Relaxed structures: amorphous SiO2/HfO2 with an oxide layer of 50% Li and 50% Rb

Each slab has the added oxide between SiO2 below and HfO2 above. Learned potentials melted, quenched and relaxed it. DFT then relaxed only its middle, for up to 12 steps.

A slab (Hf24Li4O100Rb4Si24), relaxed in r2SCAN:
156
Lattice="10.5 0 0 0 10.5 0 0 0 28" pbc="T T F"
O 6.674 5.241 5.015
O 9.338 4.465 5.156
O 8.583 6.984 5.245
O 5.724 2.921 5.259
O 5.652 0.36 5.389
O 0.932 2.723 5.532
O 3.814 4.537 5.47
O 0.122 8.522 5.487
O 7.84 9.416 5.483
Si 8.158 5.497 5.645
O 5.369 8.294 5.635
O 1.144 0.239 5.73
Si 5.435 4.437 5.714
O 3.397 1.702 5.822
O 3.029 6.829 5.851
Si 9.041 8.372 5.901
Si 5.002 1.686 6.005
Si 6.322 9.556 6.049
Si 0.051 3.935 6.109
Si 1.845 1.586 6.232
O 1.177 5.092 6.332
Si 1.333 9.261 6.333
Si 2.759 5.348 6.433
O 2.973 9.179 6.376
Si 4.019 7.942 6.467
O 5.596 4.886 7.276
O 8.157 5.403 7.272
O 9.838 3.473 7.504
O 8.956 8.503 7.523
O 5.412 1.902 7.55
O 6.14 9.698 7.667
O 1.737 1.59 7.852
O 4.577 7.365 7.903
O 0.969 8.95 7.89
O 3.217 5.222 8.015
Si 8.679 4.283 8.322
Si 4.744 5.787 8.329
Si 9.995 9.21 8.535
O 9.903 0.354 8.585
O 7.448 3.324 8.781
Si 6.166 2.349 8.88
Si 0.799 1.225 9.182
Si 6.362 9.952 9.233
Li 7.974 7.376 9.297
O 6.866 1.004 9.447
O 9.077 5.239 9.584
O 5.018 2.951 9.803
O 5.237 5.562 9.818
O 7.532 9.081 9.82
O 9.997 8.327 9.88
O 0.487 2.559 9.965
Li 1.974 3.755 9.994
O 4.985 9.887 10.086
O 1.562 0.174 10.237
Li 8.437 0.266 10.419
Si 4.757 4.258 10.806
O 3.224 4.403 11.125
Si 8.837 5.482 11.206
O 7.586 6.588 11.29
Li 9.965 2.545 11.537
Si 10.164 8.052 11.468
O 10.14 6.424 11.678
Si 5.044 10.063 11.709
O 8.597 1.376 11.78
Si 1.852 10.188 11.782
O 8.702 4.1 11.947
O 5.841 4.034 11.959
O 1.025 8.748 11.983
O 3.442 9.889 12.127
O 8.823 8.645 12.201
O 5.987 8.756 12.239
O 5.713 0.895 12.306
Hf 7.164 2.503 12.346
Si 7.358 7.857 12.339
O 1.196 0.701 12.851
Rb 1.915 5.053 13.463
O 7.354 7.326 13.875
O 2.443 2.628 14.23
O 7.498 2.74 14.214
Si 1.403 1.478 14.339
Rb 9.029 10.121 14.453
O 10.399 1.996 14.779
Rb 4.649 8.766 15.008
Rb 4.907 2.299 15.109
O 1.829 0.192 15.32
O 9.26 4.956 15.462
Hf 7.672 6.249 15.517
Hf 8.808 2.84 15.633
O 6.11 5.08 15.674
O 7.877 1.324 16.476
O 9.311 7.258 16.591
Si 2.285 0.195 16.903
O 3.78 7.019 16.907
O 3.933 0.126 16.962
O 3.909 3.824 17.106
O 6.719 7.166 17.081
O 9.712 10.252 17.141
Hf 4.976 5.477 17.298
O 8.353 3.898 17.438
Hf 9.958 5.356 17.515
O 1.82 1.575 17.578
O 1.756 9.269 17.573
O 0.895 4.121 17.741
Hf 10.298 8.534 17.772
O 0.932 6.819 18.12
Hf 8.165 0.434 18.23
Hf 2.569 3.244 18.379
O 6.611 9.525 18.494
O 6.378 1.764 18.559
Hf 2.801 7.389 18.563
Hf 4.946 0.226 18.715
O 6.32 5.338 18.834
Hf 7.279 3.457 19.043
Hf 7.215 7.326 18.991
O 3.579 5.593 19.122
O 8.837 5.863 19.14
O 8.899 8.756 19.178
O 3.936 8.965 19.239
O 3.844 1.901 19.268
O 8.829 2.047 19.259
O 0.12 0.247 20.846
O 5.368 0.238 20.841
O 5.362 3.741 20.837
O 0.114 3.755 20.843
O 5.37 7.237 20.844
O 0.122 7.261 20.853
O 2.839 0.245 21.038
O 8.089 0.245 21.042
O 2.833 3.744 21.029
O 8.086 3.751 21.036
O 2.84 7.247 21.041
O 8.092 7.25 21.048
Hf 3.95 1.996 21.318
Hf 9.199 2 21.323
Hf 3.953 5.494 21.32
Hf 9.204 5.5 21.332
Hf 3.955 8.995 21.325
Hf 9.208 9 21.337
Hf 1.366 0.248 22.431
Hf 6.615 0.243 22.429
Hf 1.365 3.748 22.426
Hf 6.611 3.744 22.425
Hf 1.371 7.25 22.436
Hf 6.616 7.242 22.433
O 0.065 2.007 22.797
O 2.509 1.999 22.848
O 5.314 1.995 22.795
O 7.756 1.996 22.848
O 0.073 5.504 22.806
O 2.515 5.494 22.847
O 5.318 5.487 22.798
O 0.071 9.008 22.817
O 5.319 8.991 22.802
O 7.761 5.493 22.857
O 2.515 9 22.853
O 7.761 8.996 22.859

A slab (Hf24Li4O100Rb4Si24), relaxed in r2SCAN:
156
Lattice="10.5 0 0 0 10.5 0 0 0 28" pbc="T T F"
O 9.456 5.36 5.032
O 4.896 7.964 5.027
O 6.75 5.894 5.053
O 4.37 0.25 5.328
O 0.571 7.324 5.328
O 1.628 4.806 5.414
O 2.514 9.02 5.429
O 4.18 5.397 5.486
Si 5.356 6.507 5.647
O 6.089 2.103 5.794
O 3.513 2.834 5.773
Si 0.357 5.767 5.767
Si 4.083 9.208 5.752
O 0.042 10.028 5.782
Si 8.049 5.33 5.858
Si 1.043 8.726 5.988
Si 4.574 1.642 6.146
Si 3.06 4.377 6.086
O 7.927 3.803 6.367
O 8.487 1.21 6.564
Si 7.349 2.369 6.775
Si 9.803 0.37 6.986
O 8.207 6.273 7.179
O 5.62 6.753 7.229
O 4.476 9.098 7.333
O 0.142 5.611 7.388
O 1.114 8.47 7.581
O 0.369 1.413 7.69
O 2.906 4.525 7.71
O 4.504 1.344 7.751
O 9.441 9.755 8.115
Si 4.758 7.742 8.167
O 6.78 2.412 8.311
Si 9.351 6.058 8.293
O 3.315 7.041 8.333
Si 0.017 8.71 8.738
Si 5.204 2.552 8.777
O 4.98 4.246 8.822
Si 3.66 5.332 8.83
O 9.611 7.414 9.107
Si 0.531 1.688 9.322
O 8.986 4.85 9.271
O 5.617 8.028 9.488
O 0.593 3.267 9.663
O 1.804 0.854 9.944
O 0.859 8.945 10.059
O 9.79 1.185 10.267
O 4.849 2.138 10.277
O 3.126 5.272 10.344
Si 10.02 4.26 10.43
Li 7.557 4.684 10.607
O 0.48 5.549 10.79
Si 1.625 10.064 10.946
Si 6.122 7.659 10.993
O 6.855 6.266 11.178
Si 1.961 5.623 11.422
O 9.003 3.855 11.55
O 7.026 8.915 11.555
O 2.986 9.474 11.563
Si 9.901 1.006 11.904
Si 4.723 1.879 11.881
O 4.749 7.477 11.864
O 2.134 7.104 12.01
O 5.664 0.582 12.108
O 0.49 10.267 12.11
O 8.405 0.569 12.336
Li 5.523 5.373 12.322
O 3.193 1.709 12.384
Rb 9.527 7.633 12.382
Si 3.358 8.124 12.434
Si 6.988 10.263 12.497
O 2.043 4.587 12.642
O 5.391 3.128 12.708
O 0.147 2.12 12.79
Hf 1.923 2.868 13.514
O 3.523 8.207 13.986
O 6.905 9.886 14.037
O 5.308 5.189 14.158
Si 5.097 3.61 14.328
Rb 8.603 3.677 14.3
Li 5.146 7.079 14.449
O 3.566 3.156 14.672
O 0.889 3.241 15.245
O 6.101 2.78 15.318
Rb 3.272 10.475 15.266
Rb 2.693 5.943 15.383
O 9.129 8.626 15.663
O 6.136 7.772 15.811
Hf 7.189 9.422 15.923
Li 9.961 10.344 16.339
O 5.507 0.022 16.847
O 8.156 0.547 16.894
O 1.004 0.844 17.017
Hf 1.002 2.808 17.128
O 0.743 6.514 17.103
Hf 6.336 1.957 17.187
O 4.761 5.631 17.178
O 8.103 6.001 17.225
Hf 9.522 7.507 17.284
Hf 6.169 6.96 17.641
O 7.71 3.127 17.927
O 2.403 3.955 17.916
O 7.704 8.553 17.919
O 2.82 9.291 17.921
O 4.867 2.785 18.12
O 10.249 3.92 18.171
O 10.171 9.1 18.311
Hf 4.37 4.587 18.747
Hf 1.14 5.45 18.728
O 5.236 8.261 18.739
Hf 4.556 10.049 18.694
Hf 1.336 10.27 18.739
Hf 8.315 4.726 18.782
Hf 8.364 10.309 18.82
O 6.499 0.687 19.189
O 6.405 5.585 19.243
O 2.944 0.878 19.343
O 9.955 0.923 19.323
O 2.946 6.033 19.333
O 9.805 6.239 19.297
O 1.168 4.844 20.925
O 4.675 4.845 20.927
O 8.169 4.841 20.929
O 1.168 10.094 20.925
O 4.678 10.094 20.926
O 8.169 10.092 20.929
O 1.167 2.118 21.118
O 4.67 2.119 21.119
O 8.167 2.117 21.125
O 1.17 7.369 21.117
O 4.672 7.369 21.121
O 8.17 7.368 21.123
Hf 2.92 1.005 21.409
Hf 6.419 1.002 21.414
Hf 9.917 1.002 21.411
Hf 2.92 6.255 21.409
Hf 6.421 6.252 21.413
Hf 9.919 6.253 21.41
Hf 1.169 3.589 22.507
Hf 4.67 3.588 22.509
Hf 8.168 3.588 22.512
Hf 1.171 8.839 22.507
Hf 4.673 8.839 22.509
Hf 8.171 8.838 22.512
O 2.917 2.441 22.933
O 6.416 2.438 22.939
O 9.92 2.44 22.936
O 2.918 4.881 22.879
O 6.419 4.879 22.886
O 9.918 4.881 22.883
O 2.92 7.691 22.934
O 6.421 7.688 22.938
O 9.923 7.69 22.935
O 2.921 10.131 22.877
O 6.42 10.129 22.888
O 9.92 10.131 22.884

A slab (Hf24Li4O100Rb4Si24), relaxed in r2SCAN:
156
Lattice="10.5 0 0 0 10.5 0 0 0 28" pbc="T T F"
O 3.771 7.743 5.02
O 9.585 5.311 5.124
O 9.465 2.635 5.246
O 9.933 0.17 5.298
O 1.26 6.575 5.297
O 5.697 9.625 5.301
O 1.648 9.165 5.398
O 7.476 1.032 5.661
Si 2.315 7.725 5.716
O 9.752 8.157 5.677
O 6.062 6.858 5.791
Si 5.131 8.196 5.807
Si 10.224 6.617 5.862
Si 9.016 1.282 6.014
O 4.958 1.707 5.997
Si 0.182 9.459 6.014
Si 6.038 0.501 6.123
Si 9.757 3.975 6.052
O 5.662 4.224 6.365
O 0.708 3.971 6.769
Si 4.71 3.021 6.935
O 3.136 3.356 6.963
Si 5.891 5.716 6.965
O 8.655 4.036 7.24
O 2.402 7.455 7.326
O 9.818 6.382 7.433
O 4.741 8.423 7.378
O 9.345 1.273 7.635
O 0.458 9.829 7.59
O 6.136 0.165 7.683
Si 1.774 3.389 7.834
O 4.539 5.926 7.857
O 7.151 5.95 7.954
Si 8.667 5.42 8.074
Si 3.788 7.325 8.133
O 1.317 1.88 8.265
Si 0.189 0.711 8.424
O 5.104 2.772 8.48
O 1.592 4.346 9.16
Si 5.923 10.113 9.163
O 6.946 8.866 9.513
O 8.891 5.264 9.597
O 4.333 9.929 9.58
O 3.604 7.505 9.729
Si 5.983 2.423 9.878
O 0.138 0.466 9.994
O 6.378 0.869 10.04
O 7.426 3.151 10.097
Si 3.482 8.933 10.544
Si 0.934 4.469 10.696
O 9.5 8.844 10.655
O 10.242 3.286 10.78
Si 7.903 8.597 10.83
O 1.887 9.161 10.783
O 4.978 2.743 11.123
Si 8.952 5.783 11.096
Si 0.324 9.751 11.057
O 0.076 5.891 11.203
Si 8.639 3.081 11.28
O 7.927 7.025 11.292
Rb 4.696 5.516 11.616
O 2.106 4.47 11.735
O 4.371 8.801 11.926
O 8.376 4.582 12.022
O 7.11 9.413 11.975
Li 0.81 1.576 12.342
O 8.49 1.887 12.27
O 2.808 1.668 12.422
Si 4.352 2.002 12.475
O 0.236 10.215 12.559
Si 5.653 9.584 12.7
O 5.236 0.638 12.772
Li 2.035 3.304 13.091
Li 9.272 0.651 13.432
O 4.669 3.11 13.677
Rb 0.947 6.672 13.797
O 0.382 2.399 14.037
O 5.883 8.859 14.113
Rb 2.402 10.109 14.295
Rb 7.467 3.326 14.479
O 2.204 4.403 14.656
Hf 3.919 3.835 15.372
O 8.507 10.369 15.456
Hf 0.676 3.458 15.564
O 9.801 4.931 15.633
O 5.662 0.567 15.66
O 5.059 5.436 15.653
Hf 6.749 9.437 15.848
O 3.201 1.667 15.852
Si 4.598 1.271 16.602
O 5.023 2.859 16.904
O 0.355 7.326 16.921
O 7.673 7.652 16.864
O 4.936 8.3 16.918
O 0.342 1.902 17.012
O 7.978 2.427 17.018
Hf 9.038 0.777 17.184
Hf 9.311 6.094 17.182
O 2.075 3.899 17.298
Hf 5.727 6.365 17.3
Li 2.18 0.966 17.438
O 7.381 5.211 17.705
O 2.177 9.63 17.755
O 7.249 10.223 17.776
O 4.374 0.469 17.994
O 9.811 4.593 18.425
O 4.553 5.262 18.407
O 9.725 9.768 18.395
Hf 0.801 8.411 18.509
Hf 3.986 9.008 18.539
Hf 7.855 3.47 18.65
Hf 0.745 3.17 18.657
Hf 4.222 3.399 18.734
Hf 7.885 8.637 18.758
O 9.425 7.302 19.135
O 6.049 7.684 19.147
O 9.441 2.134 19.193
O 2.521 2.264 19.221
O 6.049 2.643 19.232
O 2.588 7.605 19.197
O 0.765 3.492 20.824
O 4.271 3.491 20.817
O 7.769 3.492 20.82
O 0.77 8.743 20.834
O 4.272 8.743 20.834
O 7.773 8.746 20.835
O 0.769 0.965 21.021
O 4.269 0.964 21.02
O 7.769 0.965 21.028
O 0.771 6.217 21.021
O 4.271 6.217 21.017
O 7.77 6.219 21.022
Hf 2.519 2.081 21.304
Hf 6.019 2.08 21.306
Hf 9.519 2.083 21.31
Hf 2.521 7.334 21.315
Hf 6.02 7.335 21.314
Hf 9.521 7.335 21.316
Hf 0.769 4.745 22.408
Hf 4.269 4.744 22.402
Hf 7.768 4.744 22.406
Hf 0.769 9.999 22.416
Hf 4.269 9.998 22.417
Hf 7.77 9.996 22.42
O 2.519 0.648 22.838
O 6.016 0.645 22.842
O 9.521 0.647 22.842
O 2.521 3.452 22.773
O 6.018 3.45 22.775
O 9.516 3.452 22.781
O 2.521 5.893 22.835
O 6.017 5.891 22.835
O 9.519 5.892 22.836
O 2.519 8.705 22.788
O 6.021 8.702 22.79
O 9.522 8.704 22.791

A slab (Hf24Li4O100Rb4Si24), relaxed in r2SCAN:
156
Lattice="10.5 0 0 0 10.5 0 0 0 28" pbc="T T F"
O 0.125 0.099 5.069
O 0.422 7.996 5.127
O 2.744 9.601 5.276
O 8.546 9.056 5.373
O 8.246 1.367 5.494
Si 1.164 9.407 5.535
O 8.871 6.288 5.636
O 7.656 3.997 5.678
Si 9.131 0.048 5.776
Si 9.46 7.758 5.857
O 4.395 0.877 6.226
O 6.388 6.367 6.213
O 4.925 8.612 6.291
Si 7.702 5.45 6.412
Si 7.792 2.586 6.483
Si 3.871 9.848 6.461
O 3.899 6.18 6.933
O 3.931 3.467 7.037
Si 5.206 7.167 6.974
O 6.352 2.299 7.137
O 1.158 9.436 7.147
Si 4.771 2.083 7.269
O 9.299 10.493 7.405
O 9.624 7.905 7.492
O 8.867 2.793 7.694
Si 3.706 4.853 7.869
O 7.91 5.144 8.018
Si 10.282 9.322 7.953
O 3.472 9.816 8.049
O 5.641 7.363 8.539
O 2.251 5.004 8.568
O 4.45 1.598 8.782
Si 8.786 3.986 8.805
O 4.872 4.917 9.012
O 10.282 4.461 9.249
Rb 1.844 7.592 9.225
Si 4.006 0.174 9.388
O 10.185 9.266 9.553
Si 1.317 4.287 9.735
Si 5.386 6.29 9.733
O 1.679 2.732 9.904
O 7.845 3.491 9.971
O 5.239 10.023 10.209
O 2.693 0.378 10.328
O 4.043 6.919 10.416
O 9.051 6.999 10.553
O 6.571 6.174 10.772
Si 9.276 8.592 10.778
O 7.76 9.246 10.86
Si 1.776 1.535 11.015
O 1.646 5.099 11.108
O 0.293 1.028 11.419
Si 6.212 9.571 11.492
Si 7.611 3.488 11.587
Si 7.958 6.387 11.671
Si 3.88 7.555 11.901
O 2.505 8.439 11.965
O 10.326 8.774 12.018
O 8.485 2.193 12.072
O 6.168 3.302 12.14
O 8.399 4.866 12.069
O 5.235 8.363 12.162
O 2.466 2.094 12.376
Si 2.019 5.556 12.641
Si 9.772 1.456 12.666
O 6.497 10.492 12.723
O 3.518 6.223 12.786
O 7.897 7.359 12.904
Si 1.119 8.326 12.938
O 0.951 6.679 13.086
Li 6.676 1.771 13.203
Li 8.189 9.242 13.222
O 0.102 2.623 13.469
O 9.368 0.277 13.651
Si 1.701 2.72 13.705
O 2.014 4.333 13.678
O 1.334 9.072 14.304
Rb 4.883 4.135 14.351
Rb 4.185 10.45 14.433
Rb 9.424 5.384 14.719
Li 0.233 10.414 14.901
Li 8.14 0.681 14.992
O 2.189 1.993 15.005
O 6.874 1.975 15.049
O 0.504 0.222 16.71
O 5.752 0.087 16.833
O 8.274 0.082 16.768
O 0.52 3.803 16.775
O 0.491 7.165 16.797
O 2.981 0.153 16.908
O 3.013 3.837 16.902
O 5.757 3.908 16.86
O 8.237 3.89 16.9
O 2.967 7.217 16.858
O 5.755 7.244 16.859
O 8.23 7.207 16.903
Hf 6.899 2.097 16.978
Hf 1.749 2.004 17.092
Hf 1.682 8.943 17.166
Hf 1.691 5.488 17.296
Hf 6.911 8.96 17.334
Hf 6.917 5.544 17.397
Hf 9.593 0.26 18.312
Hf 4.365 0.229 18.369
Hf 4.354 3.749 18.393
Hf 9.617 3.705 18.362
Hf 9.624 7.232 18.381
Hf 4.318 7.253 18.388
O 0.254 1.975 18.517
O 5.436 1.996 18.471
O 0.235 8.995 18.563
O 8.237 1.965 18.736
O 0.235 5.474 18.686
O 5.476 8.964 18.746
O 2.95 2.001 18.79
O 5.469 5.529 18.767
O 2.924 8.939 18.816
O 2.951 5.523 18.869
O 8.228 5.519 18.905
O 8.223 8.993 18.866
O 4.11 0.239 20.51
O 9.362 0.24 20.522
O 4.11 3.746 20.515
O 9.361 3.742 20.523
O 4.109 7.238 20.512
O 9.362 7.237 20.522
O 1.583 0.239 20.708
O 6.834 0.24 20.712
O 1.58 3.742 20.702
O 6.835 3.741 20.712
O 1.58 7.236 20.708
O 6.834 7.24 20.715
Hf 2.699 1.991 20.99
Hf 7.952 1.99 21.002
Hf 2.7 5.49 20.995
Hf 7.952 5.492 21.006
Hf 2.698 8.988 20.992
Hf 7.95 8.99 21.004
Hf 0.117 0.238 22.103
Hf 5.36 0.239 22.096
Hf 0.118 3.739 22.104
Hf 5.364 3.74 22.1
Hf 0.115 7.237 22.106
Hf 5.359 7.239 22.101
O 1.264 1.992 22.519
O 4.067 1.991 22.464
O 6.508 1.99 22.524
O 9.322 1.99 22.477
O 1.264 5.485 22.526
O 4.066 5.498 22.473
O 6.508 5.488 22.528
O 9.319 5.495 22.483
O 1.265 8.986 22.525
O 4.067 8.991 22.465
O 6.509 8.99 22.528
O 9.323 8.991 22.475

A slab (Hf24Li4O100Rb4Si24), relaxed in r2SCAN:
156
Lattice="10.5 0 0 0 10.5 0 0 0 28" pbc="T T F"
O 7.008 1.477 5.061
O 7.602 4.289 5.094
O 7.91 9.407 5.146
O 3.692 1.853 5.261
O 8.846 6.849 5.319
O 3.615 4.779 5.361
O 2.352 7.379 5.437
O 5.194 10.15 5.465
O 0.074 8.82 5.669
Si 6.789 10.482 5.705
Si 7.038 2.917 5.831
O 2.514 9.981 5.763
Si 9.007 8.393 5.872
Si 3.836 0.393 6.015
Si 3.943 3.288 6.016
Si 7.943 5.652 5.966
Si 2.973 6.073 6.184
Si 1.629 8.667 6.157
O 6.534 6.389 6.278
O 5.534 3.272 6.371
O 1.665 5.462 6.935
O 8.116 2.613 6.997
O 2.869 3.189 7.245
O 4.109 6.675 7.19
O 8.678 5.124 7.33
O 6.96 10.434 7.326
O 0.127 3.354 7.549
O 8.649 8.45 7.47
O 3.984 0.674 7.62
Si 5.672 6.67 7.61
Si 1.584 4.051 7.713
Si 9.042 3.619 7.845
O 1.655 8.47 7.784
Si 7.398 9.168 8.246
O 6.181 8.06 8.305
O 5.913 5.393 8.578
Si 3.655 0.672 9.172
O 9.062 3.591 9.424
O 1.365 4.253 9.367
Si 1.806 8.864 9.377
O 2.229 10.453 9.396
O 6.329 3.028 9.633
O 7.9 9.712 9.649
O 3.696 2.185 9.789
O 4.915 10.439 9.927
Si 6.255 4.652 9.965
O 0.405 8.498 10.12
Si 10.489 3.834 10.227
O 2.936 8.201 10.411
Si 5.007 2.738 10.569
O 7.389 5.419 10.787
O 4.919 4.343 10.975
O 0.185 2.517 11.104
O 10.051 5.146 11.126
Si 8.171 10.318 11.124
O 8.585 1.321 11.235
Si 5.266 0.096 11.512
O 5.271 1.719 11.817
Rb 2.381 5.299 11.833
Si 0.187 8.641 11.758
Si 8.595 5.102 11.9
O 9.199 9.304 11.878
O 6.715 9.971 11.884
Si 2.974 8.673 12.043
O 1.529 9.494 12.195
O 4.088 9.877 12.321
Si 9.531 2.313 12.4
O 8.374 3.558 12.364
O 0.162 7.387 12.742
Li 7.568 7.943 12.706
O 8.338 6.171 13.069
O 3.24 7.54 13.085
O 0.17 3.202 13.325
O 9.213 1.194 13.606
Rb 6.328 3.956 14.144
Rb 2.244 0.614 14.42
O 7.944 8.53 14.392
O 2.139 4.701 14.453
Hf 9.662 7.218 14.529
Si 0.743 3.916 14.635
Li 2.447 6.716 14.67
Hf 8.536 10.392 14.916
O 10.256 9.204 15.045
O 10.131 5.066 15.155
Rb 5.349 8.69 15.632
O 0.966 2.664 15.69
O 0.887 7.156 15.711
O 6.882 0.713 15.753
Li 3.218 4.808 15.964
O 3.957 6.554 16.546
O 4.21 0.47 16.705
O 9.363 0.228 16.835
O 4.3 3.41 16.767
O 6.913 3.512 16.755
O 9.123 7.161 16.756
Hf 5.716 1.868 17.032
Hf 0.239 8.746 17.026
Hf 0.192 5.602 17.16
O 9.775 3.628 17.338
O 1.473 10.306 17.265
Hf 0.279 1.796 17.355
Li 5.49 5.121 17.361
O 1.973 4.868 17.643
O 1.249 7.355 18.108
O 7.063 8.89 18.209
Hf 3.18 0.188 18.334
Hf 3.201 6.93 18.285
Hf 8.078 3.705 18.37
O 7.044 5.517 18.394
Hf 8.17 0.026 18.534
O 7.056 1.713 18.539
O 1.905 1.996 18.462
Hf 3.239 3.541 18.458
Hf 8.078 7.171 18.524
O 3.907 8.815 18.755
O 4.445 1.818 18.916
O 9.579 5.551 18.908
O 9.604 8.898 18.865
O 9.579 1.687 18.99
O 4.269 5.288 18.977
O 3.138 0.098 20.582
O 8.387 0.081 20.581
O 3.138 3.592 20.575
O 8.388 3.582 20.576
O 3.137 7.1 20.579
O 8.387 7.084 20.579
O 0.417 0.091 20.777
O 5.667 0.089 20.774
O 0.417 3.589 20.777
O 5.667 3.589 20.771
O 0.415 7.094 20.779
O 5.667 7.092 20.773
Hf 4.552 1.84 21.06
Hf 9.803 1.838 21.063
Hf 4.555 5.341 21.057
Hf 9.805 5.338 21.062
Hf 4.55 8.841 21.064
Hf 9.801 8.841 21.066
Hf 1.887 0.094 22.169
Hf 7.136 0.084 22.166
Hf 1.892 3.591 22.163
Hf 7.14 3.584 22.161
Hf 1.889 7.094 22.166
Hf 7.138 7.085 22.164
O 3.185 1.847 22.537
O 8.432 1.833 22.534
O 3.188 5.344 22.529
O 8.437 5.328 22.534
O 3.183 8.845 22.539
O 8.432 8.829 22.54
O 0.742 1.843 22.593
O 5.991 1.837 22.588
O 0.747 5.343 22.588
O 5.994 5.338 22.585
O 0.74 8.846 22.595
O 5.99 8.837 22.592

A slab (Hf24Li4O100Rb4Si24), relaxed in r2SCAN:
156
Lattice="10.5 0 0 0 10.5 0 0 0 29" pbc="T T F"
O 0.666 5.363 5.438
O 9.705 2.914 5.52
O 2.442 7.147 5.808
O 10.183 0.298 5.947
O 4.953 0.424 5.879
O 7.594 1.298 5.958
O 0.193 8.203 6.045
O 2.316 9.972 6.045
Si 9.18 1.547 6.297
Si 10.303 4.247 6.254
O 4.221 5.457 6.287
Si 0.956 6.766 6.262
O 5.508 2.968 6.414
O 4.506 8.368 6.507
Si 0.749 9.684 6.51
Si 6.073 1.426 6.561
O 6.653 5.391 6.552
Si 3.874 9.891 6.582
O 9.153 5.271 6.713
Si 3.725 6.947 6.744
Si 5.353 4.503 6.931
O 0.578 3.699 7.575
Si 7.882 5.614 7.557
O 9.308 1.839 7.895
O 0.909 6.389 7.861
O 6.154 0.969 8.127
O 0.769 9.697 8.144
O 3.804 10.355 8.146
O 7.91 7.113 8.208
O 3.369 6.848 8.34
O 5.13 4.514 8.552
Si 10.492 2.656 8.671
O 7.689 4.542 8.778
O 1.204 1.643 9.049
Si 2.011 6.292 9.046
Si 4.909 0.551 9.095
Si 0.981 0.087 9.516
Si 6.322 4.655 9.638
O 2.271 4.838 9.761
Si 7.704 7.102 9.85
O 4.448 1.788 10.026
O 9.909 3.421 9.952
O 5.387 9.867 10.059
O 6.35 6.199 10.168
O 1.487 7.239 10.247
O 10.069 0.039 10.293
O 7.487 8.535 10.504
O 8.917 6.402 10.629
O 2.124 10.23 10.624
O 7.624 0.681 10.742
O 6.223 3.589 10.828
Si 6.719 9.871 10.958
Si 4.984 2.637 11.303
Si 2.421 4.393 11.328
Si 9.097 0.529 11.479
Si 10.134 3.344 11.548
O 3.816 3.691 11.7
O 1.24 3.407 11.797
Si 1.498 7.11 11.869
O 9.503 1.98 12.105
Rb 4.845 7.296 12.119
O 2.396 5.77 12.21
Si 9.139 6.161 12.246
Si 2.208 10.001 12.279
O 9.444 4.543 12.365
O 2.312 8.362 12.429
O 0.053 6.94 12.515
O 6.156 9.745 12.468
O 5.434 1.776 12.582
O 8.863 9.961 12.623
O 3.642 10.485 12.898
O 0.994 0.106 13.081
O 8.002 6.589 13.235
Si 5.194 0.294 13.323
Li 7.345 8.371 13.494
Hf 9.912 9.869 14.397
O 5.629 8.028 14.529
O 5.582 0.268 14.858
O 0.761 8.491 14.865
Rb 4.644 5.625 15.096
O 8.244 8.885 15.08
Rb 9.134 3.24 15.184
Li 8.252 6.918 15.326
O 9.968 0.748 15.691
Hf 6.364 8.969 15.994
Rb 2.668 0.374 16.06
O 9.807 6.199 16.433
O 2.445 6.4 16.539
Hf 0.823 7.512 16.483
O 6.653 6.839 16.686
Li 9.478 0.08 17.428
O 4.809 9.367 17.392
O 0.95 9.161 17.649
O 7.832 9.457 17.729
O 8.019 4.259 17.986
O 1.02 4.253 18.066
O 4.56 4.79 18.134
Hf 9.731 5.441 18.312
Hf 6.528 5.843 18.332
Hf 2.637 5.674 18.39
O 0.756 6.763 18.764
O 8.352 6.725 19.008
O 2.844 2.185 19.108
O 9.748 1.971 19.154
O 6.21 2.142 19.165
O 3.18 7.39 19.292
Hf 4.576 9.055 19.252
O 5.889 7.419 19.381
Hf 4.556 3.188 19.548
Hf 1.179 8.631 19.531
Hf 7.882 8.674 19.458
Hf 1.006 2.928 19.578
Hf 7.987 2.962 19.58
O 9.798 9.363 20.005
O 2.773 9.804 20.03
O 9.781 4.359 20.098
O 2.775 4.523 20.126
O 6.316 4.513 20.11
O 6.266 9.821 20.105
Li 4.526 6.781 20.477
O 1.026 3.184 21.72
O 4.529 3.182 21.715
O 8.027 3.186 21.715
O 1.035 8.435 21.702
O 4.529 8.433 21.713
O 8.028 8.436 21.706
O 1.032 0.465 21.899
O 4.533 0.461 21.912
O 8.03 0.463 21.906
O 1.034 5.71 21.904
O 4.532 5.71 21.905
O 8.032 5.713 21.903
Hf 2.782 4.594 22.199
Hf 6.282 4.596 22.194
Hf 9.78 4.598 22.2
Hf 2.781 9.847 22.191
Hf 6.282 9.848 22.196
Hf 9.781 9.85 22.185
Hf 1.031 1.929 23.3
Hf 4.532 1.933 23.301
Hf 8.032 1.934 23.299
Hf 1.034 7.187 23.288
Hf 4.533 7.18 23.296
Hf 8.033 7.186 23.291
O 2.778 0.784 23.719
O 6.284 0.784 23.727
O 9.784 0.786 23.716
O 2.781 3.226 23.675
O 6.279 3.227 23.67
O 9.775 3.23 23.677
O 2.784 6.036 23.721
O 6.283 6.034 23.719
O 9.783 6.041 23.718
O 2.776 8.479 23.666
O 6.285 8.476 23.668
O 9.783 8.481 23.656
